Relaxed point defects in NaHgF3 (R3c)

Each is one defect in a periodic cell, named by the atoms that it adds and removes. Nearby atoms may have rearranged, and its site needn't be the most stable one. Unless it was free, the lattice is the bulk crystal's, which may come from another functional.

One F vacancy (F35Hg12Na12, charge -1), loosely relaxed in r2SCAN:
59
Lattice="5.8465 -6.7509 -4.9643 -2.9232 8.4386 -4.9643 5.8465 6.7509 4.9643" pbc="T T T"
Hg 2.626 2.393 -9.137
Hg 2.802 4.682 -7.719
F 0.688 4.862 -6.575
F 3.683 -0.154 -6.532
F 4.27 3.222 -6.417
Na 5.851 6.755 -5.665
Na 2.914 1.691 -5.551
Na -0.107 6.765 -5.61
Hg 2.893 8.314 -4.986
Hg -0.008 3.386 -4.886
Hg 5.875 3.335 -4.841
F 5.024 -1.886 -4.265
F 1.964 0.224 -4.081
F 2.093 3.212 -4.054
F 5.031 5.311 -4.062
F 1.679 6.682 -4.12
F 4.963 8.259 -4.135
F 7.908 0.195 -4.027
F 4.633 1.58 -3.983
F 7.946 3.194 -4.012
F -0.903 5.274 -4.034
F 7.617 6.925 -4.019
F -0.886 8.277 -4.034
Na 5.846 -0.156 -3.167
Na 2.964 5.094 -3.222
Na 8.757 5.15 -3.193
Na 0.035 10.132 -3.144
Na 5.671 10.077 -3.086
Hg 2.933 11.808 -2.466
Hg 8.783 1.709 -2.357
Hg -0.071 6.846 -2.429
Hg 5.918 6.754 -2.414
Hg 2.902 1.681 -2.346
F 6.582 -1.858 -1.717
F 3.908 3.626 -1.703
F 7.074 4.951 -1.653
F 1.279 5.196 -1.655
F 4.1 -0.109 -1.624
F 6.637 1.382 -1.619
F 0.845 1.589 -1.582
F 9.711 3.628 -1.627
F 3.811 6.61 -1.628
F 0.99 8.664 -1.59
F 6.768 8.694 -1.631
F 4.062 10.021 -1.567
F 0.835 11.639 -1.602
F 9.949 0.075 -1.448
Na 0.116 3.531 -0.877
Na 5.872 3.319 -0.718
Na 2.94 8.398 -0.612
Hg 3.024 5.086 0.028
Hg 8.718 5.077 0.094
F 1.889 3.301 0.638
F 7.624 3.218 0.732
F 5.127 4.962 0.8
F 4.999 1.895 0.881
F 4.684 8.384 0.9
Na 5.839 6.763 2.02
F 6.812 5.164 3.203

One Hg vacancy (F36Hg11Na12, charge -2), loosely relaxed in r2SCAN:
59
Lattice="5.8465 -6.7509 -4.9643 -2.9232 8.4386 -4.9643 5.8465 6.7509 4.9643" pbc="T T T"
Hg 2.859 5.095 -7.351
F 3.763 -0.223 -6.469
F 4.17 3.372 -6.518
F 0.72 4.882 -6.489
Na 2.943 1.698 -5.699
Na 5.848 -3.396 -5.579
Na -0.066 6.773 -5.564
Na 5.887 6.772 -5.609
Hg 5.884 3.446 -4.874
Hg 2.87 8.435 -4.865
Hg 0.008 3.329 -4.842
F 1.996 0.252 -4.161
F 7.782 0.257 -4.169
F 2.175 3.258 -4.178
F 4.813 5.251 -4.153
F 1.819 6.607 -4.155
F 5.022 -1.726 -4.147
F -0.912 5.216 -4.069
F 4.973 8.281 -4.124
F 4.89 -4.576 -3.954
F 4.625 1.694 -4.011
F 7.963 3.182 -3.999
F 7.366 6.467 -3.986
F -0.535 8.196 -3.936
Na 5.831 0.039 -3.144
Na 2.91 5.031 -3.091
Na 8.794 5.096 -3.093
Na 5.883 10.063 -3.129
Na -0.047 10.153 -3.141
Hg 2.881 1.689 -2.425
Hg 8.804 1.676 -2.355
Hg 5.852 6.694 -2.412
Hg 0.03 6.768 -2.392
Hg 2.975 11.844 -2.407
F 9.726 -0.246 -2.001
F 0.781 1.805 -1.928
F 0.847 11.683 -1.664
F 6.746 -1.507 -1.633
F 4.122 -0.037 -1.597
F 6.636 1.477 -1.594
F 9.681 3.58 -1.611
F 3.785 6.596 -1.601
F 6.715 8.641 -1.554
F 4.097 10.026 -1.631
F 3.807 3.621 -1.548
F 7.076 4.93 -1.541
F 1.2 5.099 -1.544
F 0.926 8.749 -1.503
Na 5.834 3.333 -0.672
Na 2.923 8.446 -0.648
Hg 8.727 5.013 0.168
Hg 2.985 5.127 0.198
F 7.591 3.18 0.783
F 5.119 4.924 0.786
F 4.634 8.335 0.816
F 4.929 1.941 0.911
F 1.765 3.387 0.856
Na 5.859 6.768 1.94
F 7.014 5.201 3.007

One interstitial F atom (F37Hg12Na12, charge -1), loosely relaxed in r2SCAN:
61
Lattice="5.8465 -6.7509 -4.9643 -2.9232 8.4386 -4.9643 5.8465 6.7509 4.9643" pbc="T T T"
Hg 3.043 5.116 -7.358
F 4.116 3.288 -6.564
F 3.773 -0.158 -6.513
F 0.906 4.901 -6.533
F 7.189 4.901 -5.838
Na 5.764 6.686 -5.768
Na 2.903 1.692 -5.556
Na 0.043 6.772 -5.63
Hg 2.966 -1.673 -4.872
Hg -0.033 3.39 -4.871
Hg 5.831 3.367 -4.818
Hg 2.879 8.557 -4.778
F 4.888 5.348 -4.168
F 5.023 -4.762 -4.054
F 5.139 -1.868 -4.089
F 7.84 0.112 -4.115
F -0.933 5.291 -4.093
F -0.85 8.231 -4.066
F 5.037 8.329 -4.099
F 2.131 0.213 -4
F 4.628 1.701 -4.034
F 2.062 3.202 -4.009
F 1.686 6.761 -4.025
F 7.944 3.064 -3.929
F 7.593 6.946 -3.915
Na 2.912 5.111 -3.174
Na 8.687 5.088 -3.231
Na -0.083 10.169 -3.234
Na 5.809 0.057 -3.092
Na 5.916 10.145 -3.12
F 8.239 -2.803 -2.794
Hg 8.817 1.597 -2.398
Hg -0.002 6.794 -2.373
Hg 5.771 6.786 -2.43
Hg 2.952 11.865 -2.423
Hg 2.787 1.826 -2.21
F 0.497 1.49 -1.843
F 3.997 3.744 -1.758
F 9.946 -0.155 -1.671
F 0.907 8.757 -1.659
F 6.693 1.543 -1.568
F 9.618 3.613 -1.584
F 1.18 5.029 -1.639
F 7.065 5.11 -1.607
F 3.711 6.584 -1.596
F 4.121 10.064 -1.629
F 4.05 0.097 -1.532
F 6.725 8.675 -1.522
F 6.495 -1.341 -1.416
Na -0.028 3.363 -0.759
Na 5.912 3.427 -0.715
Na 2.88 8.418 -0.653
F 2.033 2.702 -0.119
Hg 0.019 0.075 -0.037
Hg 2.883 4.893 0.08
F 5.086 4.846 0.839
F 4.622 8.352 0.795
F 4.907 2.012 0.904
F 7.624 3.33 0.885
Na 5.86 6.707 1.657
F 6.819 5.344 3.317

One interstitial Na atom (F36Hg12Na13, charge +1), loosely relaxed in r2SCAN:
61
Lattice="5.8465 -6.7509 -4.9643 -2.9232 8.4386 -4.9643 5.8465 6.7509 4.9643" pbc="T T T"
Hg 2.972 1.71 -9.824
Hg 2.989 5.068 -7.348
F 4.101 3.26 -6.629
F 3.792 -0.254 -6.508
F 0.991 4.88 -6.336
Na 5.802 -3.404 -5.638
Na 2.968 1.622 -5.594
Na 0.005 6.714 -5.579
Na 5.902 6.774 -5.631
Hg 5.794 3.399 -4.958
Hg 2.92 -1.71 -4.852
Hg 2.937 8.369 -4.879
Hg 0.066 3.352 -4.653
F 7.98 3.334 -4.308
F 5.014 -1.93 -4.057
F 4.711 1.655 -4.061
F 4.989 5.345 -4.096
F -0.802 8.224 -4.079
F 4.801 -4.884 -4.039
F 2.066 0.183 -3.998
F 2.187 3.132 -4.042
F -0.869 5.24 -3.961
F 1.741 6.693 -4.022
F 7.564 6.768 -4.033
F 5.048 8.431 -3.963
Na 5.839 -0.036 -3.163
Na 2.968 5.022 -3.186
Na 0.015 10.113 -3.219
Na 8.762 5.078 -3.129
Hg 8.732 1.653 -2.958
Na 5.917 10.144 -2.684
Hg 2.945 1.643 -2.351
Hg 5.874 6.734 -2.359
Hg 2.891 11.783 -2.36
Hg 0.051 6.743 -2.327
F 1.211 4.909 -1.651
F 3.755 6.503 -1.658
F 0.899 8.702 -1.679
F 0.741 11.66 -1.661
F 6.813 -1.423 -1.608
F 4.167 -0.084 -1.58
F 0.794 1.497 -1.605
F 9.535 3.352 -1.553
F 3.888 3.544 -1.612
F 9.868 0.164 -1.524
F 6.901 1.477 -1.535
F 7.088 4.987 -1.541
F 6.747 8.575 -1.406
F 4.176 10.218 -1.395
Na 2.959 8.438 -0.968
Na 5.88 3.334 -0.655
Na 8.757 1.666 -0.219
Hg 2.929 4.992 0.013
F 1.863 6.936 0.573
F 4.702 8.208 0.652
F 1.683 3.289 0.85
F 5.026 1.874 0.902
F 4.998 4.837 0.915
F 7.678 3.21 0.963
Na 5.864 6.7 1.835
F 6.718 5.253 3.404

One interstitial Hg atom (F36Hg13Na12, charge +2), loosely relaxed in r2SCAN:
61
Lattice="5.8465 -6.7509 -4.9643 -2.9232 8.4386 -4.9643 5.8465 6.7509 4.9643" pbc="T T T"
Hg 3.029 5.099 -7.28
F 4.091 3.238 -6.651
F 6.513 4.918 -6.629
F 3.787 -0.181 -6.537
F 1.061 4.843 -6.276
Na 2.92 1.668 -5.594
Na 0.043 6.67 -5.59
Na 5.853 6.736 -5.592
Hg 5.754 3.373 -4.976
Hg 2.83 8.393 -4.909
Hg 2.947 -1.6 -4.844
Hg -2.742 8.344 -4.835
Hg 0.034 3.375 -4.574
F 7.611 0.167 -4.467
F 7.963 3.503 -4.396
F 4.973 -2.002 -4.059
F 4.67 1.65 -4.079
F 7.571 6.801 -4.056
F -0.658 8.236 -4.109
F 4.884 -4.968 -3.959
F 1.993 0.231 -4.01
F 2.142 3.124 -3.994
F -0.876 5.291 -3.977
F 5.037 5.329 -4.009
F 1.789 6.665 -3.999
F 5.031 8.443 -3.985
Na 5.77 -0.074 -3.216
Hg 8.554 1.73 -3.169
Na 0.021 10.14 -3.225
Na 2.986 4.996 -3.146
Na 8.785 5.129 -3.121
Na 5.938 10.151 -2.59
Hg 2.909 1.628 -2.341
Hg 5.919 6.691 -2.326
Hg 0.079 6.76 -2.312
Hg 2.832 11.782 -2.266
F 4.122 -0.133 -1.655
F 6.804 1.55 -1.655
F 9.658 3.402 -1.686
F 0.926 8.732 -1.689
F 6.787 -1.344 -1.575
F 9.835 0.044 -1.63
F 3.84 3.496 -1.552
F 1.23 4.937 -1.647
F 3.813 6.444 -1.593
F 0.753 1.436 -1.515
F 7.159 4.934 -1.499
F 4.171 10.249 -1.379
F 6.664 8.533 -1.342
Na 3.006 8.41 -1.126
Na 0.049 3.374 -0.673
Na 5.84 3.369 -0.621
Hg 8.88 1.645 -0.351
Hg 2.942 4.999 0.056
F 4.623 8.242 0.697
F 5.08 1.871 0.934
F 7.772 3.173 0.914
F 1.67 3.339 0.913
F 5.002 4.793 0.975
Na 5.817 6.696 1.84
F 6.779 5.225 3.354
